Relaxed structures: P63/mmc Na3P(0001) on P4mm BaTiO3(100)

5 cells of Na3P(0001) on 6 of BaTiO3(100), with [1-100] along [001]; the film is strained by −2.6% and −4.8% in the plane and +0.7% along its normal. The learned potential PET-MAD placed the film on the substrate, for up to three pairs of terminations. DFT then relaxed up to 6 Å on each side of the interface, with the rest of the substrate held and the rest of the film rigid, and the same atoms of each slab alone.

The interface (30 Ba, 90 Na, 90 O, 30 P and 30 Ti atoms), relaxed in r2SCAN+rVV10:
270
Lattice="0 8.0758 0 -11.9285 -4.0379 0 0 0 57.6" pbc="T T F"
O -9.947 -2.07 6.523
O -9.947 1.968 6.523
O -5.971 1.968 6.523
O -1.995 1.968 6.523
O -5.971 6.006 6.523
O -1.995 6.006 6.523
Ba -11.919 -4.018 6.568
Ba -11.919 0.02 6.568
Ba -7.943 0.02 6.568
Ba -3.966 0.02 6.568
Ba -7.943 4.058 6.568
Ba -3.966 4.058 6.568
O -7.961 -2.058 8.434
Ti -9.925 -1.963 8.416
Ti -5.949 -1.963 8.416
O -9.943 -0.069 8.426
O -5.966 -0.069 8.426
O -1.99 -0.069 8.426
O -7.961 1.98 8.434
O -3.985 1.98 8.434
O -0.009 1.98 8.434
Ti -9.925 2.074 8.416
Ti -5.949 2.074 8.416
Ti -1.972 2.074 8.416
O -9.943 3.969 8.426
O -5.966 3.969 8.426
O -1.99 3.969 8.426
O -3.985 6.018 8.434
O -0.009 6.018 8.434
Ti -1.972 6.112 8.416
Ba -11.925 -4.024 10.473
O -9.943 -2.065 10.463
Ba -11.925 0.014 10.473
Ba -7.949 0.014 10.473
Ba -3.973 0.014 10.473
O -9.943 1.973 10.463
O -5.966 1.972 10.463
O -1.99 1.972 10.463
Ba -7.949 4.052 10.473
Ba -3.973 4.052 10.473
O -5.966 6.01 10.463
O -1.99 6.01 10.463
O -7.952 -2.063 12.434
Ti -9.94 -1.951 12.434
Ti -5.964 -1.951 12.434
O -9.94 -0.085 12.434
O -5.964 -0.085 12.434
O -1.988 -0.085 12.434
O -7.952 1.974 12.434
O -3.976 1.974 12.434
O 0 1.974 12.434
Ti -9.94 2.087 12.434
Ti -5.964 2.087 12.434
Ti -1.988 2.087 12.434
O -9.94 3.953 12.434
O -5.964 3.953 12.434
O -1.988 3.953 12.434
O -3.976 6.012 12.434
O 0 6.012 12.434
Ti -1.988 6.125 12.434
O -9.94 -2.063 14.422
Ba -7.952 0.013 14.422
Ba -3.976 0.013 14.422
Ba 0 0.013 14.422
O -9.94 1.974 14.422
O -5.964 1.974 14.422
O -1.988 1.974 14.422
Ba -7.952 4.051 14.422
Ba -3.976 4.051 14.422
Ba 0 4.051 14.422
O -5.964 6.012 14.422
O -1.988 6.012 14.422
O -7.952 -2.063 16.41
Ti -9.94 -1.951 16.41
Ti -5.964 -1.951 16.41
O -9.94 -0.085 16.41
O -5.964 -0.085 16.41
O -1.988 -0.085 16.41
O -7.952 1.974 16.41
O -3.976 1.974 16.41
O 0 1.974 16.41
Ti -9.94 2.087 16.41
Ti -5.964 2.087 16.41
Ti -1.988 2.087 16.41
O -9.94 3.953 16.41
O -5.964 3.953 16.41
O -1.988 3.953 16.41
O -3.976 6.012 16.41
O 0 6.012 16.41
Ti -1.988 6.125 16.41
O -9.94 -2.063 18.398
Ba -7.952 0.013 18.398
Ba -3.976 0.013 18.398
Ba 0 0.013 18.398
O -9.94 1.974 18.398
O -5.964 1.974 18.398
O -1.988 1.974 18.398
Ba -7.952 4.051 18.398
Ba -3.976 4.051 18.398
Ba 0 4.051 18.398
O -5.964 6.012 18.398
O -1.988 6.012 18.398
Ti -9.881 -1.963 20.341
Ti -5.944 -1.96 20.338
Ti -1.961 2.099 20.34
Ti -1.955 6.135 20.341
O -7.976 -2.082 20.411
O -9.942 -0.118 20.395
O -5.98 -0.12 20.393
O -2.004 -0.101 20.409
O -7.967 1.975 20.375
O -3.959 1.967 20.382
O -0.031 1.962 20.416
Ti -9.882 2.1 20.434
Ti -5.947 2.103 20.436
O -1.996 3.942 20.41
O -9.947 3.977 20.39
O -5.974 3.977 20.396
O -4.009 5.999 20.414
O -0.066 6.005 20.384
O -9.964 1.983 22.288
O -5.965 1.976 22.288
O -9.943 -2.077 22.417
Ba -11.857 0.051 22.398
Ba -4.032 0.051 22.395
O -2.016 1.96 22.416
Ba -11.869 3.993 22.41
Ba -4.018 3.997 22.417
O -5.984 6.007 22.42
O -1.996 6.002 22.42
Ba -7.946 0.125 22.508
Ba -7.938 3.921 22.476
Ti -9.865 -2.012 24.24
Ti -5.973 -1.997 24.241
Ti -1.937 2.063 24.241
Ti -1.986 6.111 24.251
O -7.964 -2.145 24.354
O -2.045 -0.109 24.422
O -0.042 1.913 24.383
O -1.975 3.914 24.418
O -4.013 5.95 24.402
O -9.933 -0.192 24.522
O -5.996 -0.172 24.525
O -3.948 1.95 24.539
O -0.115 5.988 24.536
O -8.014 2.004 24.65
O -9.987 4.021 24.589
O -5.946 3.991 24.57
Ti -9.908 2.146 24.9
Ti -5.863 2.14 24.897
Na -11.865 -0.192 25.712
Na -4.044 -0.206 25.732
Na -0.268 -0.009 25.899
Na -7.921 4.089 25.938
Na -3.694 4.057 25.916
Na -7.938 0.061 26.127
P -10.115 2.1 27.269
P -5.758 2.102 27.264
Na -10.335 -3.175 27.783
Na -3.21 1.087 27.897
P -0.8 2.283 27.893
Na -5.519 4.895 27.851
Na -0.725 5.121 27.88
P -3.128 6.322 27.894
P -7.924 -2.041 27.967
Na -10.038 -0.412 28.821
Na -5.827 -0.404 28.829
Na -7.939 3.271 28.921
Na -0.994 -0.286 29.235
Na -2.904 3.761 29.252
Na -7.93 -1.89 30.692
Na -10.33 2.224 30.65
Na -5.525 2.23 30.657
Na -0.614 2.321 30.689
Na -3.305 6.371 30.69
Na -10.313 -3.128 32.132
P -10.313 -0.417 32.133
P -5.542 -0.417 32.133
Na -7.927 0.91 32.132
Na -3.156 0.91 32.132
P -7.927 3.621 32.133
P -3.156 3.621 32.133
Na -5.541 4.948 32.132
Na -0.77 4.948 32.132
P -0.77 7.659 32.133
Na -7.927 -1.786 33.602
Na -10.313 2.253 33.602
Na -5.541 2.252 33.602
Na -0.77 2.252 33.602
Na -3.155 6.29 33.602
Na -10.313 -0.445 35.059
Na -5.541 -0.445 35.059
Na -7.927 3.593 35.059
Na -3.155 3.593 35.059
Na -0.77 7.631 35.059
Na -10.313 -3.141 36.529
P -7.927 -1.813 36.53
Na -7.927 0.897 36.529
Na -3.156 0.897 36.529
P -10.313 2.225 36.53
P -5.541 2.225 36.53
P -0.77 2.225 36.53
Na -5.541 4.935 36.529
Na -0.77 4.935 36.529
P -3.156 6.263 36.53
Na -10.312 -0.445 37.999
Na -5.541 -0.445 37.999
Na -7.927 3.593 37.999
Na -3.155 3.593 37.999
Na -0.77 7.63 37.999
Na -7.927 -1.786 39.456
Na -10.313 2.252 39.456
Na -5.541 2.252 39.456
Na -0.77 2.252 39.456
Na -3.155 6.29 39.456
Na -10.313 -3.128 40.926
P -10.313 -0.417 40.927
P -5.542 -0.417 40.927
Na -7.927 0.91 40.926
Na -3.156 0.91 40.926
P -7.927 3.621 40.927
P -3.156 3.621 40.927
Na -5.541 4.948 40.926
Na -0.77 4.948 40.926
P -0.77 7.659 40.927
Na -7.927 -1.786 42.396
Na -10.313 2.253 42.396
Na -5.541 2.252 42.396
Na -0.77 2.252 42.396
Na -3.155 6.29 42.396
Na -10.313 -0.445 43.853
Na -5.541 -0.445 43.853
Na -7.927 3.593 43.853
Na -3.155 3.593 43.853
Na -0.77 7.631 43.853
Na -10.313 -3.141 45.323
P -7.927 -1.813 45.324
Na -7.927 0.897 45.323
Na -3.156 0.897 45.323
P -10.313 2.225 45.324
P -5.541 2.225 45.324
P -0.77 2.225 45.324
Na -5.541 4.935 45.323
Na -0.77 4.935 45.323
P -3.156 6.263 45.324
Na -10.306 -0.442 46.779
Na -5.535 -0.442 46.779
Na -7.92 3.596 46.779
Na -3.149 3.596 46.779
Na -0.763 7.634 46.779
Na -7.922 -1.779 48.21
Na -10.308 2.259 48.21
Na -5.536 2.259 48.21
Na -0.765 2.259 48.21
Na -3.151 6.297 48.21
Na -10.313 -3.115 49.608
Na -7.927 0.923 49.608
Na -3.156 0.923 49.608
Na -5.541 4.961 49.608
Na -0.77 4.961 49.608
P -10.314 -0.406 49.69
P -5.542 -0.406 49.69
P -7.928 3.631 49.69
P -3.156 3.632 49.69
P -0.771 7.669 49.69
Na -7.926 -1.784 51.153
Na -10.312 2.254 51.153
Na -5.54 2.254 51.153
Na -0.769 2.253 51.153
Na -3.155 6.291 51.153

The strained slab of P63/mmc Na3P(0001) alone (90 Na and 30 P atoms), relaxed in r2SCAN+rVV10:
120
Lattice="0 8.0758 0 -11.9285 -4.0379 0 0 0 38.4" pbc="T T F"
Na -5.424 -0.507 6.793
Na -10.47 -0.406 6.77
Na -3.141 3.626 6.812
Na -7.808 3.724 6.758
Na -0.792 7.59 6.805
Na -7.922 0.904 7.967
Na -10.293 -3.134 8.183
P -7.905 -1.799 8.2
P -10.309 2.229 8.195
P -5.533 2.235 8.196
P -0.764 2.228 8.213
P -3.139 6.265 8.227
Na -3.148 0.9 8.309
Na -5.523 4.942 8.407
Na -0.762 4.937 8.412
Na -10.187 -0.432 9.694
Na -5.635 -0.372 9.71
Na -7.963 3.5 9.684
Na -3.144 3.576 9.735
Na -0.732 7.674 9.723
Na -7.916 -1.828 11.142
Na -0.724 2.279 11.142
Na -3.17 6.322 11.137
Na -10.319 2.248 11.15
Na -5.545 2.27 11.153
Na -10.31 -3.124 12.629
P -10.31 -0.413 12.63
P -5.538 -0.413 12.63
Na -7.924 0.914 12.629
Na -3.153 0.914 12.629
P -7.924 3.624 12.63
P -3.153 3.624 12.63
Na -5.538 4.952 12.629
Na -0.767 4.952 12.629
P -0.767 7.662 12.63
Na -7.924 -1.782 14.099
Na -10.31 2.256 14.099
Na -5.538 2.256 14.099
Na -0.767 2.256 14.099
Na -3.152 6.294 14.099
Na -10.31 -0.441 15.556
Na -5.538 -0.441 15.556
Na -7.924 3.596 15.556
Na -3.152 3.596 15.556
Na -0.767 7.634 15.556
Na -10.31 -3.137 17.026
P -7.924 -1.809 17.027
Na -7.924 0.901 17.026
Na -3.153 0.901 17.026
P -10.31 2.228 17.027
P -5.538 2.228 17.027
P -0.767 2.228 17.027
Na -5.538 4.939 17.026
Na -0.767 4.939 17.026
P -3.153 6.266 17.027
Na -10.309 -0.442 18.496
Na -5.538 -0.442 18.496
Na -7.924 3.596 18.496
Na -3.152 3.596 18.496
Na -0.767 7.634 18.496
Na -7.924 -1.782 19.953
Na -10.31 2.256 19.953
Na -5.538 2.256 19.953
Na -0.767 2.256 19.953
Na -3.152 6.294 19.953
Na -10.31 -3.124 21.423
P -10.31 -0.413 21.424
P -5.538 -0.413 21.424
Na -7.924 0.914 21.423
Na -3.153 0.914 21.423
P -7.924 3.624 21.424
P -3.153 3.624 21.424
Na -5.538 4.952 21.423
Na -0.767 4.952 21.423
P -0.767 7.662 21.424
Na -7.924 -1.782 22.893
Na -10.31 2.256 22.893
Na -5.538 2.256 22.893
Na -0.767 2.256 22.893
Na -3.152 6.294 22.893
Na -10.31 -0.441 24.351
Na -5.538 -0.441 24.351
Na -7.924 3.596 24.351
Na -3.152 3.596 24.351
Na -0.767 7.634 24.351
Na -10.31 -3.137 25.82
P -7.924 -1.809 25.821
Na -7.924 0.901 25.82
Na -3.153 0.901 25.82
P -10.31 2.228 25.821
P -5.538 2.228 25.821
P -0.767 2.228 25.821
Na -5.538 4.939 25.82
Na -0.767 4.939 25.82
P -3.153 6.266 25.821
Na -10.303 -0.438 27.276
Na -5.532 -0.439 27.276
Na -7.917 3.599 27.276
Na -3.146 3.599 27.276
Na -0.76 7.637 27.276
Na -7.919 -1.775 28.707
Na -10.305 2.263 28.707
Na -5.533 2.263 28.707
Na -0.762 2.263 28.707
Na -3.148 6.301 28.707
Na -10.31 -3.111 30.105
Na -7.924 0.926 30.105
Na -3.153 0.927 30.105
Na -5.538 4.964 30.105
Na -0.767 4.964 30.105
P -10.311 -0.403 30.187
P -5.539 -0.403 30.187
P -7.925 3.635 30.187
P -3.154 3.635 30.187
P -0.768 7.673 30.187
Na -7.923 -1.781 31.65
Na -10.309 2.257 31.65
Na -5.537 2.257 31.65
Na -0.766 2.257 31.65
Na -3.152 6.295 31.65

The interface (30 Ba, 90 Na, 90 O, 30 P and 30 Ti atoms), relaxed in r2SCAN+rVV10:
270
Lattice="0 8.0758 0 -11.9285 -4.0379 0 0 0 60.48" pbc="T T F"
O -11.832 -2.109 7.823
O -7.856 -2.109 7.823
O -9.893 -0.151 7.845
O -5.917 -0.151 7.845
O -1.941 -0.151 7.845
O -11.832 1.929 7.823
O -7.856 1.929 7.823
O -3.88 1.929 7.823
O -9.893 3.887 7.845
O -5.917 3.887 7.845
O -1.941 3.887 7.845
O -3.88 5.967 7.823
Ti -10.016 -1.942 7.955
Ti -6.04 -1.942 7.955
Ti -10.016 2.096 7.955
Ti -6.04 2.096 7.955
Ti -2.064 2.096 7.955
Ti -2.064 6.134 7.955
O -9.918 -2.072 9.835
Ba -7.971 0.009 9.756
Ba -3.995 0.009 9.756
Ba -0.019 0.009 9.756
O -9.918 1.966 9.835
O -5.942 1.966 9.835
O -1.965 1.966 9.835
Ba -7.971 4.047 9.756
Ba -3.995 4.047 9.756
Ba -0.019 4.047 9.756
O -5.942 6.004 9.835
O -1.965 6.004 9.835
O -11.88 -2.076 11.823
O -7.904 -2.076 11.823
Ti -10.009 -1.937 11.841
Ti -6.033 -1.937 11.841
O -9.921 -0.103 11.825
O -5.945 -0.103 11.825
O -1.969 -0.103 11.825
O -11.88 1.962 11.823
O -7.904 1.962 11.823
O -3.928 1.962 11.823
Ti -10.009 2.101 11.841
Ti -6.033 2.101 11.841
Ti -2.057 2.101 11.841
O -9.921 3.935 11.825
O -5.945 3.935 11.825
O -1.969 3.935 11.825
O -3.928 6 11.823
Ti -2.057 6.139 11.841
O -9.94 -2.063 13.809
Ba -7.952 0.013 13.809
Ba -3.976 0.013 13.809
Ba 0 0.013 13.809
O -9.94 1.974 13.809
O -5.964 1.974 13.809
O -1.988 1.974 13.809
Ba -7.952 4.051 13.809
Ba -3.976 4.051 13.809
Ba 0 4.051 13.809
O -5.964 6.012 13.809
O -1.988 6.012 13.809
O -7.952 -2.063 15.797
Ti -9.94 -1.951 15.797
Ti -5.964 -1.951 15.797
O -9.94 -0.085 15.797
O -5.964 -0.085 15.797
O -1.988 -0.085 15.797
O -7.952 1.974 15.797
O -3.976 1.974 15.797
O 0 1.974 15.797
Ti -9.94 2.087 15.797
Ti -5.964 2.087 15.797
Ti -1.988 2.087 15.797
O -9.94 3.953 15.797
O -5.964 3.953 15.797
O -1.988 3.953 15.797
O -3.976 6.012 15.797
O 0 6.012 15.797
Ti -1.988 6.125 15.797
O -9.94 -2.063 17.785
Ba -7.952 0.013 17.785
Ba -3.976 0.013 17.785
Ba 0 0.013 17.785
O -9.94 1.974 17.785
O -5.964 1.974 17.785
O -1.988 1.974 17.785
Ba -7.952 4.051 17.785
Ba -3.976 4.051 17.785
Ba 0 4.051 17.785
O -5.964 6.012 17.785
O -1.988 6.012 17.785
O -7.952 -2.063 19.773
Ti -9.94 -1.951 19.773
Ti -5.964 -1.951 19.773
O -9.94 -0.085 19.773
O -5.964 -0.085 19.773
O -1.988 -0.085 19.773
O -7.952 1.974 19.773
O -3.976 1.974 19.773
O 0 1.974 19.773
Ti -9.94 2.087 19.773
Ti -5.964 2.087 19.773
Ti -1.988 2.087 19.773
O -9.94 3.953 19.773
O -5.964 3.953 19.773
O -1.988 3.953 19.773
O -3.976 6.012 19.773
O 0 6.012 19.773
Ti -1.988 6.125 19.773
O -9.939 -2.067 21.749
Ba -7.953 0.017 21.741
Ba -3.984 0.016 21.741
Ba -0.005 0.009 21.735
O -9.931 1.969 21.745
O -5.961 1.972 21.74
O -1.99 1.968 21.745
Ba -7.956 4.043 21.732
Ba -3.979 4.044 21.732
Ba -0.003 4.048 21.736
O -1.982 6.01 21.749
O -5.96 6.019 21.755
O -5.962 3.981 23.736
O -11.925 -2.064 23.756
O -7.943 -2.05 23.768
Ti -9.974 -1.968 23.772
Ti -5.988 -1.979 23.76
O -9.936 -0.082 23.77
O -5.962 -0.075 23.797
O -1.987 -0.08 23.77
O -11.906 1.974 23.757
O -7.933 1.971 23.761
O -3.973 1.97 23.76
Ti -9.952 2.078 23.773
Ti -5.985 2.098 23.801
Ti -2.022 2.076 23.773
O -9.938 3.963 23.755
O -1.986 3.961 23.756
O -3.958 6.026 23.769
Ti -2.001 6.111 23.773
Ba -11.88 -0.017 25.645
Ba -0.065 -0.014 25.648
Ba -7.991 4.083 25.64
Ba -3.949 4.082 25.64
O -9.976 -2.079 25.69
Ba -7.906 -0.021 25.666
Ba -4.049 -0.022 25.669
O -9.906 1.97 25.676
O -5.955 2.048 25.703
O -2.008 1.969 25.678
O -5.957 5.978 25.681
O -1.936 5.996 25.689
Na -9.416 1.949 27.83
Na -2.53 1.922 27.83
Na -10.443 -2.318 27.945
Na -5.954 5.777 27.935
Na -1.475 5.761 27.944
Na -5.961 2.571 28.188
P -8.296 4.229 29.205
P -3.608 4.226 29.203
P -5.943 0.113 29.315
P -1.045 0.19 29.35
P -10.846 0.192 29.358
Na -8.348 -1.048 29.54
Na -3.545 -1.052 29.556
Na -1.208 2.914 29.933
Na -10.688 2.916 29.967
Na -7.908 1.721 30.625
Na -3.997 1.73 30.633
Na -5.949 5.272 30.677
Na -10.705 -2.432 30.823
Na -1.184 5.635 30.822
Na -5.949 0.045 32.209
Na -10.602 0.266 32.226
Na -1.295 0.271 32.22
Na -8.326 4.26 32.24
Na -3.566 4.261 32.24
P -10.719 -2.463 33.71
Na -8.333 -1.136 33.709
Na -3.562 -1.136 33.709
P -8.333 1.575 33.71
P -3.562 1.575 33.71
Na -10.719 2.902 33.709
Na -5.947 2.902 33.709
Na -1.176 2.902 33.709
P -5.947 5.612 33.71
P -1.176 5.612 33.71
Na -10.719 0.206 35.179
Na -5.947 0.206 35.179
Na -1.176 0.206 35.179
Na -8.333 4.244 35.179
Na -3.562 4.244 35.179
Na -10.719 -2.491 36.636
Na -8.333 1.547 36.636
Na -3.562 1.547 36.636
Na -5.947 5.585 36.636
Na -1.176 5.585 36.636
Na -8.333 -1.149 38.106
Na -3.562 -1.149 38.106
P -10.719 0.179 38.107
P -5.947 0.179 38.107
P -1.176 0.179 38.107
Na -10.719 2.889 38.106
Na -5.947 2.889 38.106
Na -1.176 2.889 38.106
P -8.333 4.216 38.107
P -3.562 4.216 38.107
Na -10.718 -2.491 39.576
Na -8.333 1.546 39.576
Na -3.561 1.546 39.576
Na -5.947 5.584 39.576
Na -1.176 5.584 39.576
Na -10.719 0.206 41.033
Na -5.947 0.206 41.033
Na -1.176 0.206 41.033
Na -8.333 4.244 41.033
Na -3.561 4.244 41.033
P -10.719 -2.463 42.504
Na -8.333 -1.136 42.503
Na -3.562 -1.136 42.503
P -8.333 1.575 42.504
P -3.562 1.575 42.504
Na -10.719 2.902 42.503
Na -5.947 2.902 42.503
Na -1.176 2.902 42.503
P -5.947 5.612 42.504
P -1.176 5.612 42.504
Na -10.719 0.206 43.973
Na -5.947 0.206 43.973
Na -1.176 0.206 43.973
Na -8.333 4.244 43.973
Na -3.562 4.244 43.973
Na -10.719 -2.491 45.431
Na -8.333 1.547 45.431
Na -3.562 1.547 45.431
Na -5.947 5.585 45.431
Na -1.176 5.585 45.431
Na -8.333 -1.149 46.9
Na -3.562 -1.149 46.9
P -10.719 0.179 46.901
P -5.947 0.179 46.901
P -1.176 0.179 46.901
Na -10.719 2.889 46.9
Na -5.947 2.889 46.9
Na -1.176 2.889 46.9
P -8.333 4.216 46.901
P -3.562 4.216 46.901
Na -10.712 -2.488 48.356
Na -8.326 1.55 48.356
Na -3.555 1.55 48.356
Na -5.941 5.588 48.356
Na -1.169 5.588 48.356
Na -10.714 0.213 49.787
Na -5.942 0.213 49.787
Na -1.171 0.213 49.787
Na -8.328 4.251 49.787
Na -3.557 4.251 49.787
Na -8.333 -1.123 51.185
Na -3.562 -1.123 51.185
Na -10.719 2.915 51.185
Na -5.947 2.915 51.185
Na -1.176 2.915 51.185
P -10.72 -2.453 51.267
P -8.334 1.585 51.267
P -3.562 1.585 51.267
P -5.948 5.623 51.267
P -1.177 5.623 51.267
Na -10.718 0.207 52.73
Na -5.946 0.207 52.73
Na -1.175 0.207 52.73
Na -8.332 4.245 52.73
Na -3.561 4.245 52.73
